Relaxed point defects in LaTiSbO6 (P312)

Each is one defect in a periodic cell, named by the atoms that it adds and removes. Nearby atoms may have rearranged, and its site needn't be the most stable one. Unless it was free, the lattice is the bulk crystal's, which may come from another functional.

One O vacancy (La8O47Sb8Ti8, charge +1, atomic moments summing to 0.7 μB), loosely relaxed in r2SCAN:
71
Lattice="0 0 -10.3734 -5.2254 -9.0507 0 -10.4508 0 0" pbc="T T T"
La -2.761 -4.527 -10.37
O -8.544 -9.027 -8.942
O -11.438 -7.382 -8.91
O -8.839 -6.054 -8.94
O -11.239 -4.506 -8.898
O -8.887 -2.82 -8.893
O -3.638 -2.806 -8.859
O -6.309 -1.811 -8.914
O -1.018 -1.614 -8.89
O -8.512 -0.05 -8.866
O -3.675 -6.25 -8.81
O -5.811 -4.611 -8.764
Sb -7.823 -7.464 -7.879
Ti -10.49 -6.01 -7.912
Sb -13.077 -7.591 -7.787
Sb -10.535 -2.994 -7.819
Ti -2.662 -1.425 -7.794
Sb -5.246 -2.978 -7.736
Ti -7.885 -1.558 -7.704
Ti -5.086 -5.871 -7.46
O -9.418 -7.244 -6.754
O -7.231 -9.008 -6.706
O -4.299 -7.448 -6.682
O -12.091 -6.275 -6.7
O -6.782 -6.176 -6.672
O -9.949 -4.515 -6.692
O -6.905 -2.911 -6.668
O -1.699 -2.754 -6.697
O -9.505 -1.722 -6.67
O -4.32 -1.574 -6.717
O -7.156 -0.054 -6.702
O -4.434 -4.435 -6.548
La -10.376 -8.876 -5.193
La -8.042 -4.606 -5.167
La -0.104 -0.075 -5.169
La -12.792 -4.525 -5.138
O -13.757 -9.005 -3.717
O -6.189 -7.38 -3.668
O -11.453 -7.302 -3.683
O -8.827 -6.352 -3.673
O -3.614 -6.123 -3.664
O -10.912 -4.588 -3.695
O -5.996 -4.528 -3.69
O -3.539 -2.919 -3.691
O -8.761 -2.806 -3.708
O -11.404 -1.814 -3.699
O -6.141 -1.605 -3.736
O -3.198 -0.085 -3.682
Sb -5.22 -3.017 -2.667
Ti -7.781 -1.447 -2.724
Sb -13.096 -7.484 -2.601
Ti -5.276 -6.017 -2.62
Sb -10.376 -3.073 -2.561
Ti -2.573 -1.59 -2.583
Sb -7.812 -7.62 -2.542
Ti -10.411 -6.098 -2.47
O -12.452 -9.016 -1.521
O -9.498 -7.486 -1.484
O -4.271 -7.325 -1.485
O -12.083 -6.169 -1.487
O -9.667 -4.581 -1.481
O -4.689 -4.519 -1.478
O -12.026 -2.906 -1.478
O -6.821 -2.71 -1.541
O -4.193 -1.75 -1.514
O -9.402 -1.724 -1.509
O -1.871 -0.086 -1.495
O -6.879 -6.263 -1.443
La -10.301 -0.155 -0.1
La -7.69 -4.363 -0.014
La -5.308 -0.143 -0.025

One La vacancy (La7O48Sb8Ti8, charge -3), loosely relaxed in r2SCAN:
71
Lattice="0 0 -10.3734 -5.2254 -9.0507 0 -10.4508 0 0" pbc="T T T"
O -13.55 -9.02 -8.898
O -6.3 -7.255 -8.891
O -5.978 -4.509 -8.898
O -3.568 -2.933 -8.899
O -11.482 -1.84 -8.895
O -6.133 -1.632 -8.897
O -11.441 -7.255 -8.839
O -8.884 -6.275 -8.839
O -3.581 -6.123 -8.822
O -11.011 -4.554 -8.843
O -8.734 -2.879 -8.822
O -3.37 -0.047 -8.823
Ti -5.304 -6.08 -7.9
Ti -2.545 -1.562 -7.902
Ti -7.827 -1.42 -7.892
Sb -7.863 -7.584 -7.752
Sb -5.228 -3.026 -7.815
Sb -13.079 -7.504 -7.745
Sb -10.407 -3.013 -7.747
Ti -10.448 -6.028 -7.628
O -4.308 -7.385 -6.725
O -4.701 -4.557 -6.677
O -6.815 -2.713 -6.676
O -4.162 -1.81 -6.675
O -9.458 -1.62 -6.727
O -1.916 -0.053 -6.727
O -12.382 -8.998 -6.634
O -9.521 -7.429 -6.644
O -6.909 -6.247 -6.634
O -12.123 -6.137 -6.641
O -9.703 -4.526 -6.643
O -12.046 -2.871 -6.636
La -5.242 -9.047 -5.189
La -7.635 -4.42 -5.189
La -2.815 -4.408 -5.186
La -5.214 -0.234 -5.188
O -8.495 -8.999 -3.744
O -11.384 -7.439 -3.738
O -6.139 -7.37 -3.651
O -13.989 -6.235 -3.743
O -8.776 -6.146 -3.734
O -11.196 -4.538 -3.74
O -5.744 -4.544 -3.704
O -8.854 -2.878 -3.745
O -3.635 -2.701 -3.703
O -6.288 -1.793 -3.701
O -0.99 -1.633 -3.654
O -8.557 -0.05 -3.652
Ti -10.453 -6.044 -2.753
Sb -13.045 -7.585 -2.632
Sb -7.815 -7.506 -2.624
Sb -10.495 -3.025 -2.635
Sb -5.222 -3.013 -2.564
Ti -5.147 -6.068 -2.479
Ti -7.915 -1.563 -2.487
Ti -2.617 -1.422 -2.479
O -6.869 -6.116 -1.553
O -1.718 -2.896 -1.559
O -7.102 -0.05 -1.557
O -7.321 -9.024 -1.484
O -9.458 -7.273 -1.538
O -14.597 -7.236 -1.483
O -12.011 -6.292 -1.538
O -9.888 -4.568 -1.542
O -4.474 -4.497 -1.48
O -6.883 -2.925 -1.483
O -9.421 -1.855 -1.482
O -4.314 -1.622 -1.48
La -10.469 -8.889 -0.003
La -12.921 -4.615 -0.005
La -7.99 -4.595 -0.006

One La vacancy (La7O48Sb8Ti8, charge -2, atomic moments summing to 0.9 μB), loosely relaxed in r2SCAN:
71
Lattice="0 0 -10.3734 -5.2254 -9.0507 0 -10.4508 0 0" pbc="T T T"
La -10.483 -8.878 -10.372
O -13.554 -9.014 -8.897
O -6.297 -7.266 -8.881
O -5.984 -4.516 -8.895
O -3.564 -2.941 -8.898
O -11.472 -1.831 -8.891
O -6.131 -1.627 -8.894
O -11.445 -7.241 -8.844
O -8.883 -6.28 -8.839
O -3.587 -6.12 -8.819
O -11.002 -4.546 -8.841
O -8.728 -2.874 -8.817
O -3.368 -0.054 -8.828
Ti -5.3 -6.072 -7.89
Ti -2.547 -1.574 -7.907
Ti -7.824 -1.414 -7.889
Sb -7.876 -7.589 -7.752
Sb -5.231 -3.027 -7.825
Sb -13.077 -7.497 -7.746
Sb -10.396 -3.01 -7.74
Ti -10.449 -6.023 -7.628
O -4.308 -7.378 -6.722
O -4.704 -4.552 -6.674
O -6.81 -2.71 -6.675
O -4.159 -1.815 -6.675
O -9.452 -1.614 -6.723
O -1.924 -0.06 -6.728
O -12.385 -8.993 -6.637
O -9.527 -7.433 -6.644
O -6.904 -6.261 -6.635
O -12.124 -6.132 -6.642
O -9.7 -4.526 -6.639
O -12.038 -2.862 -6.636
La -7.642 -4.419 -5.193
La -2.806 -4.411 -5.189
La -5.218 -0.228 -5.189
La -0.008 0.001 -5.189
O -8.48 -8.996 -3.745
O -11.381 -7.443 -3.741
O -6.136 -7.359 -3.652
O -13.991 -6.241 -3.743
O -8.776 -6.14 -3.735
O -11.2 -4.542 -3.739
O -5.741 -4.542 -3.704
O -8.859 -2.88 -3.741
O -3.642 -2.7 -3.705
O -6.288 -1.795 -3.701
O -0.996 -1.638 -3.655
O -8.558 -0.058 -3.656
Ti -10.457 -6.046 -2.751
Sb -13.045 -7.593 -2.643
Sb -7.816 -7.494 -2.627
Sb -10.5 -3.034 -2.629
Sb -5.225 -3.009 -2.554
Ti -5.139 -6.059 -2.475
Ti -7.92 -1.569 -2.489
Ti -2.621 -1.429 -2.487
O -6.863 -6.114 -1.551
O -1.725 -2.894 -1.561
O -7.106 -0.056 -1.562
O -7.307 -9.021 -1.493
O -9.454 -7.275 -1.539
O -14.601 -7.248 -1.49
O -12.013 -6.306 -1.541
O -9.9 -4.574 -1.536
O -4.466 -4.495 -1.481
O -6.887 -2.928 -1.483
O -9.43 -1.854 -1.484
O -4.312 -1.612 -1.482
La -12.904 -4.626 -0.004
La -8.003 -4.589 -0.004

One Ti vacancy (La8O48Sb8Ti7, charge -4), loosely relaxed in r2SCAN:
71
Lattice="0 0 -10.3734 -5.2254 -9.0507 0 -10.4508 0 0" pbc="T T T"
La -5.229 -8.965 -10.282
La -7.762 -4.56 -10.283
La -2.69 -4.564 -10.283
La -5.224 -0.004 -10.286
O -6.304 -7.529 -9.032
O -13.833 -6.218 -9.032
O -5.975 -4.348 -9.037
O -8.83 -6.214 -8.882
O -11.103 -4.537 -8.878
O -8.808 -2.821 -8.875
O -3.586 -2.805 -8.887
O -0.991 -1.69 -8.876
O -8.482 -0.016 -8.885
O -8.552 -9.048 -8.833
O -11.395 -7.409 -8.832
O -6.177 -1.641 -8.832
Sb -13.158 -7.486 -7.783
Sb -7.738 -7.484 -7.781
Ti -10.448 -6.082 -7.783
Sb -5.229 -3.127 -7.781
Sb -10.452 -3.016 -7.781
Ti -7.798 -1.482 -7.777
Ti -2.659 -1.482 -7.779
O -9.499 -7.407 -6.73
O -12.059 -6.224 -6.676
O -9.797 -4.536 -6.685
O -6.873 -2.816 -6.679
O -1.648 -2.827 -6.688
O -9.464 -1.688 -6.684
O -4.279 -1.639 -6.73
O -7.122 -0.001 -6.728
O -1.967 -0.018 -6.678
O -14.589 -7.524 -6.528
O -7.055 -6.23 -6.521
O -4.47 -4.345 -6.53
La -10.448 -9.044 -5.277
La -5.223 -8.953 -5.278
La -7.765 -4.572 -5.278
La -2.693 -4.572 -5.28
O -11.419 -7.358 -3.697
O -6.204 -7.35 -3.672
O -8.829 -6.215 -3.679
O -3.598 -6.219 -3.675
O -11.113 -4.529 -3.688
O -5.88 -4.527 -3.676
O -8.804 -2.832 -3.684
O -3.58 -2.819 -3.682
O -6.201 -1.675 -3.696
O -0.975 -1.678 -3.683
O -8.489 -0.011 -3.681
O -3.279 -0.006 -3.697
Sb -13.054 -7.547 -2.593
Sb -7.851 -7.547 -2.592
Ti -10.453 -6.011 -2.593
Ti -5.227 -6.032 -2.592
Sb -10.449 -3.015 -2.595
Sb -5.225 -3.003 -2.597
Ti -7.854 -1.516 -2.594
Ti -2.595 -1.517 -2.596
O -9.489 -7.363 -1.492
O -4.251 -7.353 -1.513
O -12.075 -6.214 -1.509
O -6.858 -6.219 -1.51
O -9.788 -4.531 -1.505
O -4.571 -4.528 -1.515
O -6.866 -2.819 -1.509
O -1.643 -2.835 -1.506
O -9.467 -1.686 -1.502
O -4.244 -1.683 -1.492
O -7.169 -0.006 -1.493
O -1.963 -0.012 -1.507

One Ti vacancy (La8O48Sb8Ti7, charge -3, atomic moments summing to 0.9 μB), loosely relaxed in r2SCAN:
71
Lattice="0 0 -10.3734 -5.2254 -9.0507 0 -10.4508 0 0" pbc="T T T"
La -10.457 -9.043 -10.302
La -5.212 -8.991 -10.308
La -7.788 -4.56 -10.304
La -2.678 -4.558 -10.302
O -6.305 -7.5 -9.018
O -13.852 -6.218 -9.02
O -5.967 -4.366 -9.038
O -8.832 -6.217 -8.874
O -11.098 -4.536 -8.879
O -8.807 -2.818 -8.88
O -3.582 -2.809 -8.886
O -0.985 -1.69 -8.876
O -8.488 -0.013 -8.885
O -8.526 -9.046 -8.842
O -11.405 -7.399 -8.829
O -6.181 -1.649 -8.846
Sb -13.159 -7.488 -7.774
Sb -7.758 -7.491 -7.769
Ti -10.455 -6.066 -7.782
Sb -5.237 -3.111 -7.801
Sb -10.445 -3.017 -7.78
Ti -7.811 -1.482 -7.78
Ti -2.637 -1.497 -7.779
O -9.49 -7.394 -6.715
O -12.062 -6.218 -6.671
O -9.793 -4.536 -6.683
O -6.873 -2.816 -6.688
O -1.643 -2.832 -6.687
O -9.46 -1.692 -6.683
O -4.27 -1.666 -6.725
O -7.128 0.001 -6.729
O -1.969 -0.021 -6.68
O -14.601 -7.511 -6.531
O -7.033 -6.233 -6.525
O -4.5 -4.358 -6.545
La -10.462 -9.048 -5.259
La -5.222 -8.966 -5.263
La -2.665 -4.571 -5.255
La -7.778 -4.543 -5.255
O -11.416 -7.361 -3.696
O -6.199 -7.352 -3.673
O -8.826 -6.211 -3.68
O -3.591 -6.213 -3.674
O -11.115 -4.53 -3.689
O -5.883 -4.528 -3.678
O -8.807 -2.831 -3.684
O -3.58 -2.822 -3.684
O -6.202 -1.68 -3.698
O -0.98 -1.681 -3.686
O -8.485 -0.012 -3.682
O -3.282 -0.004 -3.697
Sb -13.055 -7.546 -2.594
Sb -7.846 -7.545 -2.593
Ti -10.451 -6.018 -2.594
Ti -5.226 -6.032 -2.592
Sb -10.453 -3.014 -2.596
Sb -5.224 -3.007 -2.594
Ti -7.849 -1.514 -2.594
Ti -2.6 -1.513 -2.596
O -9.484 -7.361 -1.491
O -4.253 -7.36 -1.512
O -12.071 -6.218 -1.506
O -6.857 -6.215 -1.508
O -9.791 -4.531 -1.505
O -4.565 -4.529 -1.515
O -6.868 -2.823 -1.508
O -1.644 -2.83 -1.503
O -9.468 -1.685 -1.502
O -4.247 -1.678 -1.493
O -7.167 -0.007 -1.492
O -1.958 -0.01 -1.505

One Sb vacancy (La8O48Sb7Ti8, charge -4, atomic moments summing to 0.8 μB), loosely relaxed in r2SCAN:
71
Lattice="0 0 -10.3734 -5.2254 -9.0507 0 -10.4508 0 0" pbc="T T T"
La -15.63 -9.03 -10.289
La -10.489 -9.036 -10.298
La -13.085 -4.598 -10.279
La -7.837 -4.526 -10.259
O -11.301 -7.298 -9.046
O -3.718 -6.088 -9.031
O -8.5 -0.17 -9.036
O -8.766 -6.205 -8.898
O -5.963 -4.475 -8.876
O -8.822 -2.893 -8.872
O -3.614 -2.8 -8.885
O -11.441 -1.719 -8.878
O -3.235 -0.003 -8.892
O -6.149 -7.412 -8.84
O -11.166 -4.548 -8.838
O -6.182 -1.612 -8.826
Sb -7.817 -7.507 -7.782
Ti -10.635 -6.185 -7.819
Ti -4.994 -6.135 -7.788
Sb -10.432 -3.05 -7.773
Sb -5.274 -3.019 -7.779
Ti -2.619 -1.509 -7.772
Ti -7.853 -1.263 -7.76
O -9.491 -7.441 -6.741
O -6.921 -6.18 -6.677
O -9.769 -4.525 -6.665
O -4.507 -4.491 -6.715
O -6.871 -2.868 -6.662
O -1.664 -2.863 -6.695
O -9.527 -1.652 -6.712
O -4.252 -1.672 -6.688
O -1.934 -0.011 -6.695
O -4.355 -7.204 -6.5
O -11.887 -6.218 -6.503
O -7.24 -0.146 -6.502
La -10.559 -8.991 -5.285
La -15.547 -8.939 -5.306
La -13.088 -4.651 -5.282
La -7.822 -4.527 -5.307
O -6.203 -7.351 -3.689
O -11.425 -7.346 -3.67
O -8.824 -6.209 -3.688
O -3.597 -6.22 -3.664
O -11.122 -4.525 -3.695
O -5.876 -4.538 -3.694
O -3.564 -2.859 -3.696
O -8.805 -2.83 -3.688
O -6.201 -1.69 -3.691
O -0.969 -1.652 -3.697
O -8.484 -0.006 -3.667
O -3.304 -0.007 -3.694
Sb -7.848 -7.554 -2.603
Sb -13.06 -7.545 -2.575
Ti -10.443 -6.014 -2.593
Ti -5.246 -6.034 -2.586
Sb -10.462 -3.002 -2.608
Sb -5.211 -3.016 -2.604
Ti -7.832 -1.528 -2.592
Ti -2.606 -1.508 -2.623
O -9.487 -7.356 -1.506
O -4.264 -7.371 -1.505
O -12.084 -6.205 -1.506
O -6.862 -6.223 -1.5
O -9.798 -4.521 -1.509
O -4.573 -4.538 -1.506
O -6.857 -2.835 -1.505
O -1.65 -2.828 -1.516
O -9.463 -1.688 -1.504
O -4.241 -1.682 -1.516
O -7.161 -0.015 -1.507
O -1.947 -0.009 -1.513

One interstitial O atom (La8O49Sb8Ti8, charge -2), loosely relaxed in r2SCAN:
73
Lattice="0 0 -10.3734 -5.2254 -9.0507 0 -10.4508 0 0" pbc="T T T"
La -7.858 -4.526 -10.351
La -10.703 -8.957 -10.311
La -13.056 -4.73 -10.34
La -15.403 -8.998 -10.128
O -13.023 -9.046 -9.355
O -11.557 -7.095 -8.976
O -3.787 -6.384 -8.915
O -8.867 -6.196 -8.884
O -5.923 -4.571 -8.851
O -11.132 -4.461 -8.865
O -3.534 -2.918 -8.875
O -8.871 -2.748 -8.906
O -6.176 -1.764 -8.943
O -3.359 -0.022 -8.881
O -6.258 -7.369 -8.802
O -0.974 -1.66 -8.821
Ti -2.633 -1.503 -7.853
Ti -7.873 -1.428 -7.856
Sb -13.189 -7.622 -7.802
Sb -7.925 -7.544 -7.787
Ti -10.551 -6.045 -7.777
Sb -5.226 -3.027 -7.826
Sb -10.452 -3.018 -7.712
O -9.424 -0.076 -7.745
Ti -5.314 -6.042 -7.629
O -12.275 -9.024 -6.742
O -7.27 -9.045 -6.671
O -9.602 -7.424 -6.744
O -12.184 -6.214 -6.735
O -6.987 -6.178 -6.657
O -9.88 -4.617 -6.66
O -4.603 -4.482 -6.668
O -6.858 -2.773 -6.749
O -4.239 -1.71 -6.716
O -1.646 -2.782 -6.638
O -4.242 -7.06 -6.449
O -9.307 -2.088 -6.406
La -10.397 -0.099 -5.383
La -2.65 -4.521 -5.212
La -7.925 -4.298 -5.247
La -5.181 -0.09 -5.191
O -11.417 -7.347 -3.767
O -8.535 -0.013 -3.758
O -6.16 -7.395 -3.661
O -8.786 -6.187 -3.698
O -3.586 -6.156 -3.681
O -11.138 -4.522 -3.678
O -5.906 -4.547 -3.682
O -3.609 -2.812 -3.68
O -6.279 -1.769 -3.742
O -3.291 0 -3.66
O -8.877 -2.84 -3.634
O -1.018 -1.679 -3.636
Sb -13.07 -7.546 -2.682
Ti -10.422 -6.043 -2.656
Sb -7.821 -7.548 -2.58
Ti -5.241 -6.046 -2.607
Sb -5.236 -3.023 -2.585
Ti -7.882 -1.528 -2.606
Sb -10.522 -3.007 -2.535
Ti -2.637 -1.474 -2.486
O -7.151 -0.023 -1.648
O -14.66 -7.346 -1.506
O -9.486 -7.345 -1.519
O -12.058 -6.278 -1.536
O -6.865 -6.19 -1.49
O -9.822 -4.539 -1.486
O -4.573 -4.529 -1.477
O -6.905 -2.845 -1.509
O -9.49 -1.68 -1.462
O -4.322 -1.635 -1.502
O -1.932 -0.008 -1.464
O -1.725 -2.892 -1.45

One interstitial O atom (La8O49Sb8Ti8, charge -1, atomic moments summing to 0.9 μB), loosely relaxed in r2SCAN:
73
Lattice="0 0 -10.3734 -5.2254 -9.0507 0 -10.4508 0 0" pbc="T T T"
La -7.866 -4.574 -10.352
La -15.599 -8.988 -10.275
La -10.596 -8.935 -10.337
La -13.048 -4.671 -10.345
O -13.142 -9.027 -9.36
O -11.511 -7.17 -8.912
O -3.736 -6.322 -8.895
O -8.873 -6.221 -8.861
O -5.925 -4.553 -8.854
O -3.555 -2.904 -8.872
O -8.841 -2.809 -8.888
O -6.171 -1.713 -8.927
O -0.995 -1.699 -8.858
O -3.332 -0.022 -8.874
O -6.265 -7.342 -8.824
O -11.126 -4.492 -8.846
O -9.381 -0.133 -8.012
Ti -7.867 -1.455 -7.89
Sb -13.154 -7.563 -7.782
Sb -7.908 -7.55 -7.761
Sb -5.234 -3.019 -7.813
Ti -2.625 -1.518 -7.84
Ti -10.52 -6.036 -7.732
Ti -5.309 -6.035 -7.662
Sb -10.452 -3.017 -7.726
O -12.351 -9.024 -6.749
O -9.573 -7.421 -6.697
O -12.163 -6.19 -6.694
O -9.838 -4.585 -6.651
O -4.615 -4.498 -6.663
O -6.872 -2.768 -6.742
O -4.238 -1.709 -6.704
O -1.993 -0.007 -6.68
O -6.958 -6.188 -6.648
O -1.649 -2.797 -6.648
O -4.255 -7.164 -6.516
O -9.371 -1.965 -6.462
La -10.443 -0.096 -5.268
La -2.656 -4.491 -5.195
La -7.884 -4.333 -5.22
La -5.224 -0.095 -5.192
O -8.515 -9.047 -3.672
O -11.404 -7.361 -3.738
O -6.156 -7.403 -3.669
O -8.784 -6.173 -3.69
O -3.574 -6.174 -3.678
O -11.146 -4.525 -3.676
O -5.895 -4.55 -3.68
O -3.626 -2.799 -3.672
O -6.28 -1.765 -3.723
O -8.528 -0.012 -3.724
O -8.878 -2.829 -3.647
O -1.025 -1.679 -3.645
Ti -10.427 -6.035 -2.651
Sb -13.055 -7.55 -2.648
Sb -7.822 -7.541 -2.597
Ti -5.222 -6.041 -2.608
Sb -5.253 -3.023 -2.569
Ti -7.883 -1.528 -2.585
Sb -10.516 -3.011 -2.545
Ti -2.658 -1.486 -2.508
O -7.142 -0.03 -1.601
O -14.664 -7.346 -1.501
O -9.469 -7.338 -1.51
O -12.048 -6.273 -1.513
O -6.843 -6.216 -1.491
O -9.827 -4.535 -1.484
O -4.566 -4.529 -1.48
O -6.918 -2.861 -1.497
O -1.72 -2.867 -1.464
O -9.505 -1.673 -1.47
O -4.322 -1.635 -1.491
O -1.947 -0.004 -1.471

One interstitial La atom (La9O48Sb8Ti8, charge +3), loosely relaxed in r2SCAN:
73
Lattice="0 0 -10.3734 -5.2254 -9.0507 0 -10.4508 0 0" pbc="T T T"
La -7.358 -4.254 -10.372
O -5.528 -4.532 -8.952
O -8.534 -8.898 -8.875
O -6.145 -7.268 -8.913
O -13.886 -6.246 -8.876
O -8.918 -2.958 -8.871
O -3.748 -2.514 -8.949
O -6.388 -1.98 -8.949
O -1.066 -1.679 -8.908
O -8.472 -0.09 -8.913
O -11.261 -7.499 -8.723
O -8.786 -6.004 -8.721
O -11.313 -4.605 -8.722
Sb -13.004 -7.654 -7.809
Sb -7.771 -7.427 -7.8
Ti -5.092 -6.071 -7.766
Sb -10.578 -3.02 -7.802
Ti -7.946 -1.6 -7.773
Ti -2.634 -1.367 -7.764
Sb -5.222 -3.01 -7.686
Ti -10.451 -6.039 -7.338
O -7.142 -8.972 -6.721
O -14.65 -7.416 -6.723
O -6.744 -6.13 -6.714
O -4.488 -4.515 -6.667
O -6.891 -2.896 -6.667
O -1.763 -2.773 -6.714
O -9.549 -1.716 -6.716
O -4.287 -1.622 -6.666
O -7.179 -0.142 -6.716
O -9.34 -7.274 -6.534
O -12.076 -6.386 -6.536
O -9.943 -4.46 -6.532
La -7.832 -4.506 -5.187
La -2.617 -4.524 -5.187
La -10.439 -0.001 -5.186
La -5.24 -0.009 -5.186
O -11.559 -7.256 -3.84
O -8.822 -6.372 -3.839
O -10.959 -4.445 -3.837
O -13.735 -8.973 -3.655
O -6.253 -7.425 -3.654
O -3.707 -6.138 -3.658
O -5.961 -4.524 -3.707
O -3.555 -2.903 -3.707
O -8.688 -2.762 -3.655
O -6.159 -1.631 -3.705
O -3.287 -0.141 -3.661
O -11.347 -1.699 -3.649
Ti -10.445 -6.026 -3.035
Sb -5.226 -3.02 -2.687
Sb -7.903 -7.654 -2.574
Sb -13.123 -7.429 -2.569
Ti -5.358 -6.084 -2.607
Sb -10.321 -3.01 -2.564
Ti -2.51 -1.6 -2.611
Ti -7.807 -1.368 -2.599
O -9.642 -7.488 -1.653
O -12.121 -5.997 -1.651
O -9.589 -4.599 -1.647
O -12.345 -8.896 -1.5
O -4.306 -7.29 -1.465
O -7.013 -6.257 -1.498
O -11.98 -2.947 -1.498
O -9.377 -1.669 -1.458
O -2.003 -0.09 -1.461
O -4.916 -4.546 -1.425
O -6.698 -2.526 -1.42
O -4.059 -1.995 -1.422
La -5.241 -9.044 0
La -10.455 -6.035 0.001
La -3.089 -4.244 0.001
La -5.214 -0.55 0

One interstitial Ti atom (La8O48Sb8Ti9, charge +4), loosely relaxed in r2SCAN:
73
Lattice="0 0 -10.3734 -5.2254 -9.0507 0 -10.4508 0 0" pbc="T T T"
La -5.241 -9.048 -10.372
La -3.033 -4.269 -10.371
O -11.324 -7.28 -9.075
O -8.944 -6.168 -9.07
O -11.092 -4.659 -9.081
O -6.185 -7.274 -8.957
O -1.041 -1.713 -8.953
O -8.46 -0.045 -8.955
O -8.518 -9.012 -8.914
O -13.989 -6.192 -8.913
O -5.618 -4.516 -8.914
O -8.825 -2.888 -8.914
O -3.719 -2.589 -8.911
O -6.336 -1.904 -8.913
Sb -13.039 -7.571 -7.918
Sb -7.82 -7.499 -7.91
Sb -10.489 -3.027 -7.914
Ti -5.172 -6.059 -7.769
Ti -7.899 -1.531 -7.775
Ti -2.601 -1.441 -7.761
Sb -5.227 -3.003 -7.681
Ti -10.445 -6.042 -7.558
O -12.308 -9.048 -6.828
O -7.15 -8.998 -6.755
O -14.667 -7.39 -6.755
O -6.914 -6.119 -6.825
O -12.14 -2.932 -6.83
O -9.525 -1.706 -6.753
O -9.435 -7.343 -6.734
O -12.083 -6.265 -6.739
O -9.83 -4.51 -6.739
O -4.579 -4.544 -6.627
O -6.879 -2.8 -6.624
O -4.215 -1.679 -6.622
La -7.794 -4.486 -5.188
La -2.656 -4.509 -5.189
La -5.243 -0.05 -5.184
La -10.439 0 -5.188
O -5.871 -4.56 -3.749
O -3.569 -2.814 -3.748
O -6.23 -1.695 -3.746
O -13.727 -9.002 -3.62
O -6.236 -7.404 -3.618
O -11.461 -7.328 -3.633
O -8.812 -6.253 -3.637
O -11.07 -4.499 -3.636
O -11.374 -1.694 -3.617
O -8.611 -9.05 -3.548
O -13.984 -6.129 -3.542
O -8.762 -2.919 -3.545
Ti -10.444 -6.025 -2.815
Sb -5.226 -3.024 -2.691
Ti -5.276 -6.078 -2.604
Ti -2.557 -1.535 -2.612
Ti -7.839 -1.445 -2.597
Sb -7.87 -7.575 -2.463
Sb -13.07 -7.505 -2.455
Sb -10.407 -3.019 -2.457
O -12.353 -9.016 -1.46
O -6.907 -6.212 -1.458
O -4.828 -4.538 -1.461
O -12.074 -2.878 -1.461
O -6.731 -2.611 -1.458
O -4.11 -1.931 -1.459
O -4.264 -7.303 -1.421
O -9.405 -1.703 -1.417
O -2.019 -0.051 -1.417
O -9.581 -7.269 -1.297
O -11.965 -6.164 -1.292
O -9.812 -4.654 -1.301
Ti -10.461 -6.032 0.001
La -7.42 -4.286 -0.002
La -5.208 -0.486 -0.001

One interstitial Ti atom (La8O48Sb8Ti9, charge +3, atomic moments summing to 0.9 μB), relaxed in r2SCAN:
73
Lattice="0 0 -10.3734 -5.2254 -9.0507 0 -10.4508 0 0" pbc="T T T"
La -5.247 -9.044 -10.371
La -7.425 -4.301 -10.372
O -11.33 -7.342 -9.052
O -8.88 -6.141 -9.052
O -11.145 -4.623 -9.056
O -8.504 -8.992 -8.91
O -6.156 -7.278 -8.934
O -13.978 -6.21 -8.907
O -5.612 -4.515 -8.9
O -8.845 -2.891 -8.911
O -3.717 -2.587 -8.897
O -6.334 -1.906 -8.9
O -1.049 -1.686 -8.931
O -8.481 -0.066 -8.935
Sb -13.027 -7.596 -7.909
Sb -7.805 -7.473 -7.898
Sb -10.517 -3.029 -7.905
Ti -7.906 -1.56 -7.763
Ti -5.144 -6.05 -7.748
Ti -10.452 -6.04 -7.663
Sb -5.223 -3.003 -7.656
Ti -2.62 -1.42 -7.74
O -6.874 -6.112 -6.8
O -1.711 -2.896 -6.804
O -7.103 -0.036 -6.805
O -7.152 -8.981 -6.737
O -14.652 -7.395 -6.739
O -9.41 -7.299 -6.732
O -12.06 -6.313 -6.73
O -9.884 -4.508 -6.733
O -9.534 -1.72 -6.739
O -4.514 -4.532 -6.628
O -6.9 -2.861 -6.631
O -4.255 -1.627 -6.626
La -10.472 -8.995 -5.184
La -13.015 -4.56 -5.188
La -7.888 -4.536 -5.187
La -10.433 -0.001 -5.189
O -5.938 -4.551 -3.745
O -3.55 -2.875 -3.747
O -6.191 -1.645 -3.741
O -13.721 -8.985 -3.633
O -6.25 -7.413 -3.635
O -11.489 -7.282 -3.641
O -8.837 -6.298 -3.64
O -3.575 -6.126 -3.568
O -11.015 -4.495 -3.644
O -8.74 -2.882 -3.568
O -11.364 -1.704 -3.635
O -3.371 -0.037 -3.573
Ti -10.448 -6.024 -2.71
Sb -5.227 -3.026 -2.716
Ti -5.304 -6.072 -2.624
Ti -2.553 -1.566 -2.634
Ti -7.82 -1.424 -2.609
Sb -7.883 -7.601 -2.475
Sb -13.083 -7.478 -2.465
Sb -10.382 -3.017 -2.468
O -12.362 -8.995 -1.462
O -6.917 -6.235 -1.461
O -4.833 -4.539 -1.475
O -12.054 -2.88 -1.467
O -6.732 -2.611 -1.471
O -4.111 -1.934 -1.473
O -4.291 -7.308 -1.441
O -9.399 -1.674 -1.437
O -2.002 -0.075 -1.441
O -9.573 -7.337 -1.32
O -12.021 -6.134 -1.318
O -9.757 -4.615 -1.321
Ti -10.453 -6.032 0
La -3.023 -4.277 0.001
La -5.204 -0.47 0
